Relaxed surfaces of KSc18B30Sb6 (P-31m)

Miller indices refer to the conventional cell with roughly a = 5.5 Å, c = 28.4 Å. A slab's termination, or an adsorbate's site, needn't be the most stable one. Unless it was free, the lattice is the bulk crystal's, which may come from another functional.

A (10-13) slab (150 B, 5 K, 30 Sb and 90 Sc atoms), relaxed in r2SCAN with the first 59 atoms held:
275
Lattice="5.499 0 0 2.7495 31.8833 0 0 0 36.6906" pbc="T T F"
B 4.583 17.358 16.138
B 6.416 17.358 16.138
B 1.833 21.213 16.295
B 3.666 21.214 16.295
B 4.583 25.069 16.452
B 6.416 25.068 16.452
B 3.666 28.945 16.619
B 7.332 28.931 16.612
Sc 2.75 11.295 16.65
Sc 5.499 15.087 16.776
Sc 2.75 18.932 16.927
Sb 3.677 8.355 16.975
Sb 1.856 1.468 17.052
Sc 5.499 22.783 17.082
Sc 2.75 26.628 17.233
B 4.582 12.77 17.39
B 6.416 12.784 17.397
Sc 5.499 30.421 17.359
B 1.833 16.647 17.558
B 3.666 16.646 17.557
B 4.583 20.502 17.714
B 6.416 20.502 17.714
B 3.666 24.357 17.871
B 7.332 24.358 17.871
B 4.583 28.22 18.031
B 6.416 28.234 18.038
Sc 5.499 10.583 18.069
Sc 2.75 14.377 18.195
Sc 5.499 18.221 18.346
K 5.499 4.205 18.424
Sb 0.928 7.662 18.359
Sb 4.571 0.748 18.489
Sc 2.75 22.072 18.501
Sc 5.499 25.916 18.652
B 1.833 12.059 18.809
B 3.666 12.073 18.816
Sc 2.75 29.71 18.778
B 4.583 15.936 18.977
B 6.415 15.935 18.976
B 1.833 19.79 19.133
B 3.666 19.791 19.133
B 4.583 23.646 19.29
B 6.416 23.646 19.29
Sc 2.75 9.871 19.488
B 3.666 27.523 19.457
B 7.332 27.508 19.45
Sc 5.499 13.665 19.614
Sb 3.643 6.942 19.796
Sc 2.75 17.509 19.765
Sb 1.822 0.054 19.872
Sc 5.499 21.361 19.92
Sc 2.75 25.205 20.072
B 4.583 11.347 20.228
B 6.416 11.362 20.235
Sc 5.499 28.998 20.197
B 1.833 15.224 20.396
B 3.666 15.224 20.395
B 4.583 19.079 20.552
B 6.416 19.08 20.552
Sb 1.461 4.806 7.672
Sb 2.756 13.602 7.811
Sc 2.722 16.35 8.003
Sc 2.755 2.314 8.144
B 3.519 25.193 8.111
B 7.475 25.193 8.11
B 0.771 1.059 8.339
B 4.728 1.069 8.308
B 4.725 29.086 8.263
B 6.263 29.083 8.264
Sc 5.495 19.471 8.398
Sc 2.748 23.004 8.453
Sc 5.495 26.857 8.511
Sc 2.74 30.707 8.606
Sb 4.217 5.334 8.669
B 6.341 17.246 9.066
B 4.646 17.25 9.067
B 1.881 20.915 9.279
B 3.615 20.916 9.279
B 4.597 24.689 9.27
B 6.397 24.69 9.27
Sc 5.508 14.961 9.363
B 3.647 28.576 9.407
B 7.344 28.576 9.408
B 1.846 0.548 9.5
B 3.659 0.563 9.504
Sb 6.507 12.05 9.489
K 1.549 8.119 9.57
Sc 2.747 18.718 9.785
Sc 5.497 22.416 9.869
Sc 5.432 2.493 9.997
Sc 2.747 26.32 10.063
Sc 5.494 30.204 10.2
B 1.825 16.443 10.317
B 3.672 16.448 10.311
Sb 2.313 4.315 10.589
B 4.579 20.191 10.573
B 6.416 20.19 10.572
B 3.659 23.995 10.678
B 7.335 23.996 10.678
Sc 2.755 14.219 10.811
B 4.594 27.856 10.809
B 6.399 27.856 10.808
B 3.651 31.768 10.89
B 7.341 31.756 10.887
Sb 3.45 11.304 11.083
Sc 5.496 17.972 11.206
Sc 2.747 21.777 11.36
Sc 5.497 25.601 11.422
Sc 2.747 1.429 11.547
Sc 2.748 29.471 11.546
B 4.585 15.602 11.653
B 6.416 15.622 11.664
B 1.835 19.479 11.977
B 3.662 19.483 11.978
B 4.587 23.324 12.081
B 6.408 23.324 12.082
B 3.668 27.189 12.218
B 7.326 27.19 12.219
Sc 5.502 13.395 12.254
B 4.574 31.098 12.327
B 6.421 31.116 12.336
Sc 2.752 17.206 12.542
Sb 4.685 3.658 12.611
Sb 6.375 10.492 12.575
Sc 5.498 21.06 12.742
Sc 2.748 24.909 12.856
Sc 5.504 0.737 13.014
Sc 5.497 28.775 12.973
B 1.836 14.88 13.076
B 3.665 14.903 13.09
B 4.578 18.767 13.361
B 6.418 18.765 13.361
B 3.668 22.628 13.504
B 7.328 22.627 13.504
B 4.586 26.487 13.636
B 6.409 26.486 13.636
Sc 2.741 12.695 13.768
B 3.653 30.402 13.775
B 7.341 30.388 13.767
Sc 5.498 16.485 13.933
Sb 1.926 2.931 14.047
K 2.751 6.346 14.061
Sb 3.683 9.79 14.075
Sc 2.749 20.353 14.134
Sc 5.498 24.21 14.266
Sc 2.748 28.063 14.4
B 4.585 14.171 14.496
B 6.408 14.182 14.506
Sc 5.498 31.88 14.49
B 1.833 18.056 14.748
B 3.665 18.057 14.748
B 4.582 21.925 14.907
B 6.415 21.924 14.907
B 3.667 25.783 15.042
B 7.329 25.783 15.043
Sc 5.492 11.992 15.199
B 4.58 29.664 15.18
B 6.413 29.682 15.187
Sc 2.749 15.777 15.337
Sb 4.595 2.275 15.483
Sb 0.875 9.092 15.47
Sc 5.499 19.637 15.531
Sc 2.749 23.502 15.682
Sc 5.498 27.351 15.817
B 1.83 13.47 15.943
B 3.663 13.482 15.947
Sc 2.743 31.163 15.934
B 3.667 22.949 20.702
B 7.331 22.95 20.702
Sc 5.507 9.13 20.928
B 4.586 26.809 20.903
B 6.418 26.822 20.907
Sc 2.751 12.943 21.028
Sc 5.5 16.798 21.156
Sc 2.749 20.663 21.311
Sb 0.903 6.145 21.399
Sb 7.372 31.203 21.382
Sc 5.499 24.516 21.514
B 1.837 10.616 21.666
B 3.669 10.635 21.673
Sc 2.756 28.298 21.652
B 4.584 14.511 21.793
B 6.417 14.51 21.792
B 1.835 18.374 21.929
B 3.665 18.372 21.928
B 4.584 22.238 22.101
B 6.416 22.24 22.1
B 7.339 26.108 22.348
Sc 2.755 8.425 22.382
Sc 5.501 12.234 22.446
B 3.664 26.12 22.358
Sc 2.751 16.088 22.561
Sc 5.5 19.943 22.705
K 2.685 2.091 22.757
Sb 3.577 5.503 22.848
Sb 4.569 30.501 22.777
Sc 2.75 23.805 22.918
B 0.91 9.927 23.096
B 4.597 9.912 23.088
Sc 5.507 27.595 23.088
B 1.833 13.817 23.203
B 3.671 13.816 23.203
B 4.579 17.674 23.324
B 6.422 17.675 23.324
B 3.67 21.521 23.49
B 7.33 21.523 23.491
B 4.585 25.381 23.765
B 6.411 25.405 23.78
Sc 5.498 7.703 23.869
Sc 2.754 11.54 23.88
Sc 5.501 15.394 23.965
Sc 2.751 19.237 24.098
Sb 0.817 4.793 24.29
Sc 5.497 23.076 24.313
Sb 7.376 29.79 24.287
B 1.831 9.217 24.538
B 3.676 9.235 24.547
B 4.592 13.132 24.633
B 6.412 13.131 24.632
Sc 2.746 26.885 24.605
B 1.843 16.985 24.722
B 3.66 16.986 24.722
B 4.59 20.794 24.874
B 6.41 20.798 24.874
B 3.664 24.675 25.203
B 7.331 24.654 25.192
Sc 2.756 7.027 25.346
Sc 5.502 10.857 25.318
Sc 2.752 14.695 25.354
Sc 5.501 18.508 25.465
Sc 2.753 22.303 25.651
Sb 4.806 28.976 25.776
B 0.911 8.591 25.993
B 4.6 8.579 25.989
B 1.843 12.481 26.043
B 3.665 12.481 26.042
B 4.58 16.304 26.131
B 6.422 16.303 26.131
Sc 5.493 26.055 26.051
Sb 3.199 4.149 26.314
B 1.833 20.067 26.288
B 3.669 20.067 26.287
B 4.577 23.819 26.546
B 6.423 23.823 26.539
Sc 2.756 10.16 26.683
Sc 5.502 14.078 26.844
Sc 5.569 5.983 26.901
Sc 2.752 17.846 26.956
Sc 5.501 21.534 27.074
K 3.938 0.347 27.283
B 1.845 7.915 27.381
B 3.654 7.93 27.386
B 1.888 15.601 27.43
B 3.615 15.602 27.43
Sb 7.244 28.222 27.374
B 4.607 11.799 27.453
B 6.403 11.799 27.452
Sc 2.74 25.305 27.495
B 4.645 19.312 27.582
B 6.356 19.312 27.581
B 3.603 23.013 27.789
B 7.406 23.017 27.79
Sb 1.277 3.145 28.225
Sc 5.512 9.659 28.265
Sc 2.754 13.505 28.256
Sc 5.501 17.084 28.294
Sc 2.754 20.786 28.451
B 0.774 7.417 28.581
B 4.73 7.427 28.55
B 1.983 11.316 28.62
B 3.53 11.314 28.621
Sc 2.746 6.165 28.747
Sc 5.527 23.914 28.851
Sb 5.501 26.662 29.049
Sb 4.03 3.667 29.229

A (10-13) slab (90 B, 3 K, 18 Sb and 54 Sc atoms), relaxed in r2SCAN with the first 60 atoms held:
165
Lattice="5.499 0 0 2.7495 31.8833 0 0 0 28.1721" pbc="T T F"
Sc 2.75 1.383 11.839
B 4.583 15.615 11.87
B 6.416 15.63 11.877
B 1.833 19.492 12.038
B 3.666 19.492 12.037
B 4.583 23.347 12.194
B 6.416 23.348 12.194
B 3.666 27.202 12.351
B 7.332 27.203 12.351
Sc 5.499 13.429 12.55
B 4.583 31.065 12.511
B 6.416 31.079 12.519
Sc 2.75 17.221 12.675
Sc 5.499 21.066 12.827
Sb 0.928 10.489 12.874
Sb 4.605 3.602 12.951
Sc 2.75 24.917 12.981
Sc 5.499 28.762 13.133
Sc 5.499 0.672 13.258
B 1.833 14.904 13.289
B 3.666 14.918 13.296
B 4.583 18.781 13.457
B 6.416 18.78 13.456
B 3.666 22.636 13.614
B 7.332 22.636 13.613
B 4.583 26.492 13.77
B 6.416 26.491 13.77
B 3.666 30.368 13.938
B 7.332 30.354 13.931
Sc 2.75 12.717 13.969
Sc 5.499 16.511 14.095
Sc 2.75 20.355 14.246
K 2.75 6.339 14.323
Sb 3.677 9.796 14.258
Sb 1.822 2.882 14.388
Sc 5.499 24.206 14.4
Sc 2.75 28.05 14.552
B 4.583 14.193 14.708
B 6.416 14.207 14.716
Sc 5.499 31.844 14.677
B 1.833 18.07 14.876
B 3.666 18.069 14.876
B 4.583 21.924 15.032
B 6.416 21.925 15.033
B 3.666 25.78 15.189
B 7.332 25.78 15.19
B 4.583 29.642 15.35
Sc 5.499 12.005 15.388
B 6.416 29.657 15.357
Sc 2.75 15.799 15.513
Sb 0.894 9.076 15.695
Sc 5.499 19.643 15.665
Sb 4.571 2.188 15.772
Sc 2.75 23.495 15.82
Sc 5.499 27.339 15.971
B 1.833 13.481 16.128
B 3.666 13.496 16.135
Sc 2.75 31.132 16.096
B 4.583 17.358 16.295
B 6.416 17.358 16.295
Sb 2.786 13.484 8.026
Sb 1.721 5.077 8.088
B 4.728 21.4 8.077
B 6.269 21.4 8.077
Sc 2.723 16.223 8.18
B 3.517 25.276 8.256
B 7.481 25.275 8.256
Sc 5.497 19.223 8.431
B 4.73 29.146 8.417
B 6.268 29.144 8.417
Sc 2.79 2.47 8.508
Sc 2.749 23.053 8.483
B 0.786 1.121 8.57
B 4.746 1.13 8.55
Sc 5.497 26.913 8.644
Sc 2.747 30.763 8.792
B 4.639 17.128 9.235
B 6.347 17.124 9.237
B 1.85 20.882 9.236
B 3.649 20.882 9.236
Sb 4.359 5.176 9.394
B 4.596 24.753 9.397
B 6.402 24.752 9.396
Sc 5.5 14.854 9.588
B 3.653 28.62 9.559
B 7.345 28.622 9.56
B 1.863 0.593 9.725
B 3.663 0.606 9.734
Sb 1.053 11.978 9.753
Sc 2.748 18.66 9.881
K 1.482 8.18 9.961
Sc 5.499 22.496 10.04
Sc 2.75 26.369 10.207
Sc 5.468 2.376 10.364
Sc 5.499 30.232 10.368
B 1.825 16.383 10.496
B 3.669 16.385 10.491
B 4.592 20.181 10.646
B 6.405 20.181 10.645
B 3.651 24.024 10.791
B 7.347 24.025 10.791
B 4.598 27.883 10.949
B 6.4 27.882 10.948
Sb 2.009 4.416 10.984
Sc 2.747 14.192 11.056
B 3.655 31.781 11.101
B 7.347 31.761 11.096
Sb 3.529 11.348 11.238
Sc 5.496 17.955 11.326
Sc 2.749 21.769 11.402
Sc 5.5 25.618 11.554
Sc 2.752 29.472 11.708
B 1.845 21.224 16.428
B 3.655 21.224 16.428
B 4.592 25.053 16.57
B 6.408 25.057 16.571
B 3.664 28.939 16.812
B 7.336 28.923 16.803
Sc 2.771 11.268 16.875
Sc 5.498 15.082 16.897
Sc 2.749 18.926 17.027
Sc 5.5 22.754 17.173
Sc 2.754 26.572 17.316
Sb 1.993 1.295 17.43
B 4.594 12.807 17.558
B 6.414 12.832 17.564
Sc 5.502 30.332 17.627
Sb 3.611 8.296 17.672
B 1.833 16.702 17.691
B 3.668 16.701 17.69
B 4.579 20.519 17.844
B 6.42 20.519 17.845
B 3.67 24.326 17.987
B 7.331 24.327 17.988
B 4.577 28.112 18.179
B 6.426 28.114 18.172
Sc 5.523 10.444 18.348
Sc 2.755 14.457 18.363
Sc 5.5 18.267 18.516
K 4.52 4.531 18.698
Sc 2.75 22.066 18.662
Sc 5.501 25.806 18.756
Sb 4.446 0.645 18.929
B 1.85 12.171 18.956
B 3.635 12.186 18.97
B 4.641 15.995 18.982
B 6.361 15.993 18.98
B 1.899 19.776 19.14
B 3.601 19.776 19.139
Sc 2.743 29.617 19.091
Sb 1.176 7.657 19.226
B 4.645 23.568 19.286
B 6.356 23.567 19.287
B 3.602 27.314 19.437
B 7.409 27.315 19.434
Sc 5.504 13.886 19.789
Sc 2.751 17.509 19.837
Sc 5.5 21.318 19.986
Sc 2.754 25.077 20.128
Sc 2.712 10.274 20.164
B 4.714 11.691 20.162
B 6.259 11.681 20.172
Sc 5.529 28.233 20.476
Sb 3.808 7.658 20.566
Sb 5.512 30.973 20.666

A (10-13) slab (150 B, 5 K, 30 Sb and 90 Sc atoms), relaxed in r2SCAN with the first 60 atoms held:
275
Lattice="5.499 0 0 2.7495 31.8833 0 0 0 36.687" pbc="T T F"
B 1.833 13.481 16.128
B 3.666 13.496 16.135
Sc 2.75 31.132 16.096
B 4.583 17.358 16.295
B 6.416 17.358 16.295
B 1.833 21.213 16.452
B 3.666 21.214 16.452
B 4.583 25.069 16.609
B 6.416 25.068 16.608
Sc 2.75 11.295 16.807
B 3.666 28.945 16.776
B 7.332 28.931 16.769
Sc 5.499 15.087 16.933
Sb 3.677 8.355 17.132
Sc 2.75 18.932 17.084
Sb 1.856 1.468 17.209
Sc 5.499 22.783 17.239
Sc 2.75 26.628 17.39
B 4.582 12.77 17.547
Sc 5.499 30.421 17.516
B 6.416 12.784 17.554
B 1.833 16.647 17.714
B 3.666 16.646 17.714
B 4.583 20.502 17.871
B 6.416 20.502 17.871
B 3.666 24.357 18.027
B 7.332 24.358 18.028
Sc 5.499 10.583 18.226
B 4.583 28.22 18.188
B 6.416 28.234 18.195
Sc 2.75 14.377 18.352
Sb 0.928 7.662 18.516
Sc 5.499 18.221 18.503
Sb 4.571 0.748 18.645
K 5.499 4.205 18.58
Sc 2.75 22.072 18.658
Sc 5.499 25.916 18.809
Sc 2.75 29.71 18.935
B 1.833 12.059 18.966
B 3.666 12.073 18.973
B 4.583 15.936 19.133
B 6.415 15.935 19.133
B 1.833 19.79 19.29
B 3.666 19.791 19.29
B 4.583 23.646 19.447
B 6.416 23.646 19.447
Sc 2.75 9.871 19.645
B 3.666 27.523 19.614
B 7.332 27.508 19.607
Sc 5.499 13.665 19.771
Sc 2.75 17.509 19.922
Sb 1.822 0.054 20.029
Sb 3.643 6.942 19.952
Sc 5.499 21.361 20.077
Sc 2.75 25.205 20.228
B 4.583 11.347 20.385
B 6.416 11.362 20.392
Sc 5.499 28.998 20.354
B 1.833 15.224 20.553
B 3.666 15.224 20.552
Sb 1.439 4.815 7.849
Sb 2.787 13.493 8.033
B 4.727 21.401 8.12
B 6.269 21.399 8.121
Sc 2.724 16.243 8.177
Sc 2.759 2.338 8.318
B 3.516 25.265 8.294
B 7.479 25.265 8.294
B 4.727 29.121 8.43
B 6.265 29.118 8.432
B 0.774 1.086 8.514
B 4.731 1.097 8.483
Sc 5.496 19.226 8.46
Sc 2.748 23.045 8.521
Sc 5.497 26.893 8.672
Sb 4.204 5.359 8.828
Sc 2.742 30.734 8.774
B 4.638 17.133 9.245
B 6.349 17.127 9.244
B 1.849 20.876 9.276
B 3.649 20.876 9.276
B 4.593 24.739 9.432
B 6.402 24.74 9.432
Sc 5.505 14.865 9.557
B 3.651 28.608 9.576
B 7.344 28.608 9.577
B 1.848 0.574 9.673
B 3.662 0.588 9.678
K 1.524 8.12 9.718
Sb 6.502 11.977 9.711
Sc 2.748 18.66 9.919
Sc 5.498 22.488 10.084
Sc 5.437 2.519 10.172
Sc 2.749 26.364 10.242
Sc 5.497 30.23 10.371
B 1.829 16.374 10.497
B 3.667 16.378 10.492
B 4.591 20.174 10.691
B 6.405 20.173 10.69
Sb 2.327 4.332 10.771
B 3.651 24.016 10.831
B 7.345 24.016 10.831
Sc 2.755 14.165 11.016
B 4.597 27.881 10.977
B 6.399 27.881 10.976
B 3.654 31.79 11.061
B 7.344 31.778 11.058
Sb 3.484 11.256 11.289
Sc 5.495 17.94 11.348
Sc 2.749 21.758 11.439
Sc 5.498 25.613 11.584
Sc 2.751 1.448 11.722
Sc 2.751 29.489 11.713
B 4.583 15.567 11.836
B 6.419 15.586 11.846
B 1.835 19.479 12.09
B 3.663 19.482 12.09
B 4.577 23.333 12.237
B 6.419 23.333 12.237
B 3.671 27.208 12.385
B 7.326 27.208 12.386
Sc 5.503 13.376 12.452
B 4.575 31.114 12.495
B 6.425 31.132 12.505
Sc 2.753 17.194 12.702
Sb 4.694 3.675 12.787
Sb 6.375 10.472 12.769
Sc 5.498 21.056 12.867
Sc 2.749 24.915 13.01
Sc 5.498 28.784 13.136
Sc 5.506 0.749 13.189
B 1.836 14.862 13.258
B 3.666 14.885 13.272
B 4.579 18.764 13.498
B 6.418 18.762 13.498
B 3.661 22.627 13.649
B 7.336 22.626 13.648
B 4.588 26.496 13.798
B 6.409 26.495 13.798
B 3.655 30.41 13.937
B 7.343 30.395 13.93
Sc 2.743 12.69 13.955
Sc 5.499 16.481 14.09
Sb 1.933 2.94 14.225
K 2.738 6.355 14.202
Sb 3.699 9.787 14.233
Sc 2.749 20.351 14.273
Sc 5.499 24.206 14.417
Sc 2.75 28.065 14.561
Sc 2.751 -0.001 14.659
B 4.586 14.168 14.677
B 6.41 14.179 14.685
B 1.833 18.057 14.894
B 3.665 18.058 14.895
B 4.581 21.921 15.049
B 6.417 21.92 15.049
B 3.668 25.783 15.199
B 7.33 25.783 15.199
B 4.584 29.664 15.339
B 6.414 29.682 15.346
Sc 5.495 11.991 15.371
Sc 2.75 15.779 15.501
Sb 0.882 9.087 15.632
Sb 4.602 2.266 15.66
Sc 5.499 19.641 15.68
Sc 2.749 23.498 15.835
Sc 5.498 27.349 15.977
B 4.582 19.084 20.683
B 6.417 19.083 20.683
B 3.667 22.949 20.859
B 7.331 22.95 20.859
Sc 5.509 9.119 21.097
B 4.586 26.809 21.061
B 6.418 26.821 21.065
Sc 2.751 12.948 21.178
Sc 5.499 16.804 21.304
Sc 2.749 20.663 21.465
Sb 7.37 31.207 21.543
Sb 0.913 6.121 21.643
Sc 5.499 24.513 21.669
B 1.839 10.617 21.818
B 3.668 10.636 21.824
Sc 2.756 28.298 21.811
B 4.585 14.519 21.936
B 6.415 14.518 21.935
B 1.834 18.378 22.079
B 3.666 18.377 22.079
B 4.582 22.237 22.258
B 6.417 22.238 22.258
B 3.664 26.118 22.517
B 7.339 26.106 22.506
Sc 2.757 8.42 22.562
Sc 5.501 12.244 22.588
Sc 2.751 16.095 22.708
K 2.613 2.126 22.896
Sc 5.5 19.943 22.856
Sb 4.57 30.503 22.935
Sb 3.649 5.505 23.109
Sc 2.75 23.803 23.076
Sc 5.507 27.593 23.247
B 0.919 9.941 23.259
B 4.589 9.928 23.251
B 1.831 13.831 23.339
B 3.672 13.83 23.339
B 4.58 17.675 23.477
B 6.421 17.675 23.477
B 3.67 21.516 23.646
B 7.33 21.518 23.647
B 4.586 25.377 23.924
B 6.411 25.401 23.939
Sc 2.754 11.56 24.014
Sc 5.498 7.752 24.071
Sc 5.501 15.409 24.113
Sc 2.751 19.234 24.254
Sb 7.379 29.786 24.449
Sb 0.876 4.865 24.522
Sc 5.497 23.069 24.47
B 1.844 9.26 24.724
B 3.662 9.277 24.73
B 4.592 13.162 24.746
B 6.411 13.161 24.745
Sc 2.746 26.879 24.764
B 1.845 16.981 24.877
B 3.658 16.981 24.878
B 4.589 20.787 25.03
B 6.411 20.79 25.031
B 7.33 24.648 25.35
Sc 5.501 10.882 25.418
B 3.665 24.669 25.361
Sc 2.751 14.704 25.486
Sc 2.767 7.087 25.575
Sc 5.501 18.502 25.625
Sc 2.753 22.294 25.81
Sb 4.811 28.972 25.936
B 4.593 8.634 26.185
B 0.916 8.659 26.191
B 1.83 12.508 26.165
B 3.676 12.509 26.165
Sc 5.493 26.049 26.212
B 4.58 16.286 26.295
B 6.422 16.285 26.296
B 1.833 20.054 26.445
B 3.669 20.054 26.444
Sb 3.504 4.152 26.54
B 4.577 23.811 26.704
B 6.423 23.814 26.697
Sc 2.756 10.299 26.911
Sc 5.502 14.07 26.979
Sc 5.526 6.274 27.084
Sc 2.751 17.821 27.116
Sc 5.501 21.522 27.23
K 4.115 0.455 27.415
B 4.641 11.832 27.474
B 6.366 11.831 27.472
Sb 7.246 28.217 27.535
B 1.846 8.052 27.614
B 3.636 8.068 27.628
B 1.9 15.555 27.595
B 3.603 15.556 27.595
B 4.644 19.298 27.741
B 6.357 19.298 27.741
Sc 2.74 25.294 27.654
B 3.604 23.003 27.947
B 7.406 23.007 27.947
Sb 1.139 3.483 28.149
Sc 2.754 13.322 28.32
Sc 5.504 9.783 28.373
Sc 5.5 17.071 28.449
Sc 2.754 20.774 28.608
B 0.76 7.598 28.843
B 4.711 7.608 28.832
Sc 2.71 6.213 28.913
Sc 5.527 23.904 29.009
Sb 5.508 26.653 29.209
Sb 3.775 3.616 29.455

A (10-12) slab (90 B, 3 K, 18 Sb and 54 Sc atoms), relaxed in r2SCAN with the first 61 atoms held:
165
Lattice="5.499 0 0 0 30.0524 0 0 0 28.9408" pbc="T T F"
B 0.917 2.166 12.079
B 4.583 2.151 12.074
B 1.833 17.321 12.122
B 3.666 17.336 12.127
Sb 0.928 12.893 12.337
Sc 2.75 22.853 12.297
B 1.833 28.357 12.463
B 3.666 28.356 12.462
Sc 2.75 3.731 12.602
Sc 0 19.026 12.692
B 0.917 24.518 12.853
B 4.583 24.518 12.853
Sc 0 30.011 13.015
Sc 2.75 15.252 13.105
B 1.833 20.68 13.245
B 3.666 20.679 13.244
Sb 4.605 6.085 13.389
Sc 2.75 26.184 13.41
B 1.833 1.648 13.58
B 3.666 1.663 13.585
B 0.916 16.833 13.633
B 4.583 16.818 13.628
Sb 3.677 12.402 13.805
Sc 0 22.35 13.802
B 0.917 27.853 13.968
B 4.583 27.854 13.968
Sc 0 3.228 14.108
Sc 2.75 18.522 14.197
K 2.75 8.989 14.359
B 1.833 24.015 14.359
B 3.666 24.015 14.359
Sc 2.75 29.508 14.521
Sc 0 14.749 14.61
B 0.917 20.176 14.75
B 4.583 20.177 14.75
Sb 1.822 5.576 14.913
Sc 0 25.681 14.916
B 4.583 1.144 15.085
B 0.916 1.16 15.09
B 1.833 16.315 15.133
B 3.666 16.33 15.138
Sb 0.894 11.893 15.329
Sc 2.75 21.846 15.308
B 1.833 27.351 15.474
B 3.666 27.35 15.473
Sc 2.75 2.725 15.613
Sc 0 18.019 15.703
B 0.917 23.512 15.865
B 4.583 23.512 15.865
Sc 0 29.004 16.026
Sc 2.75 14.247 16.116
B 1.833 19.674 16.256
B 3.666 19.673 16.255
Sb 4.571 5.085 16.381
Sc 2.75 25.178 16.421
B 1.833 0.641 16.591
B 3.666 0.656 16.596
B 0.917 15.827 16.644
B 4.582 15.812 16.639
Sc 0 21.343 16.814
Sb 3.677 11.383 16.854
Sb 2.806 5.727 6.632
Sc 5.458 4.588 7.592
Sb 3.764 14.798 7.656
Sc 5.497 24.248 7.877
Sc 2.742 20.584 8.259
B 0.772 29.751 8.258
B 4.723 29.751 8.259
Sc 5.456 17.169 8.445
Sc 2.738 1.393 8.455
B 1.946 25.83 8.537
B 3.551 25.831 8.537
Sc 5.497 27.582 8.813
Sb 4.154 7.032 8.868
Sb 0.866 14.195 8.895
B 0.853 22.198 8.898
B 4.64 22.198 8.897
B 0.844 3.095 9.203
B 4.626 3.08 9.211
Sc 2.727 4.437 9.207
B 1.881 18.507 9.265
B 3.597 18.516 9.271
Sc 2.748 23.715 9.301
B 1.847 29.377 9.477
B 3.647 29.376 9.475
K 1.822 10.436 9.606
Sc 5.493 20.055 9.701
B 0.898 25.467 9.867
B 4.599 25.468 9.867
Sc 2.731 16.364 9.992
Sc 5.497 0.995 10.076
B 1.82 21.658 10.289
B 3.672 21.656 10.288
Sc 2.748 27.183 10.395
Sb 3.719 13.511 10.502
B 1.822 2.593 10.577
B 3.662 2.607 10.585
B 0.914 17.88 10.629
B 4.572 17.859 10.625
Sc 5.497 23.347 10.856
Sc 5.473 4.376 11.01
B 0.906 28.835 10.967
B 4.59 28.835 10.968
Sb 2.38 6.567 11.184
Sc 2.745 19.552 11.258
B 1.848 24.999 11.38
B 3.65 24.998 11.379
Sc 2.745 0.448 11.512
Sc 0.004 15.764 11.541
B 0.907 21.165 11.781
B 4.588 21.166 11.781
Sc 0.001 26.69 11.898
B 0.921 26.857 16.93
B 4.579 26.86 16.932
Sc 5.493 2.225 17.188
Sc 2.747 17.51 17.217
B 1.849 23.029 17.335
B 3.65 23.029 17.336
Sc 2.75 28.508 17.527
Sc 5.498 13.715 17.661
B 0.905 19.203 17.744
B 4.595 19.202 17.743
Sc 0.001 24.673 17.844
B 0.915 0.129 18.094
B 4.595 0.111 18.093
B 1.84 15.308 18.146
Sb 1.833 4.526 18.223
B 3.654 15.333 18.151
Sc 2.75 20.849 18.314
B 1.831 26.362 18.43
B 3.671 26.364 18.43
Sc 5.494 16.957 18.645
Sc 2.767 1.656 18.709
B 0.902 22.56 18.844
B 4.598 22.562 18.844
Sc 0.003 27.924 18.952
K 3.827 7.688 19.23
Sb 0.262 11.023 19.154
Sc 2.786 12.896 19.247
B 1.847 18.672 19.222
B 3.65 18.667 19.222
Sc 2.75 24.305 19.407
B 0.897 14.841 19.606
B 4.585 14.806 19.605
B 1.871 29.573 19.596
B 3.646 29.584 19.595
Sb 4.567 3.98 19.789
B 0.862 25.787 19.8
B 4.64 25.786 19.799
Sc 0.003 20.466 19.898
B 1.949 22.192 20.174
B 3.551 22.192 20.173
Sc 0.054 1.195 20.263
Sc 2.754 16.662 20.286
B 0.77 18.295 20.429
B 4.731 18.299 20.427
Sc 2.752 27.393 20.547
B 1.971 14.481 20.809
Sc 0 23.783 20.843
B 0.786 29.141 20.797
B 4.731 29.165 20.798
B 3.514 14.468 20.861
Sb 1.891 3.434 21.011
Sb 3.877 10.856 21.227
Sc 5.472 13.26 21.195
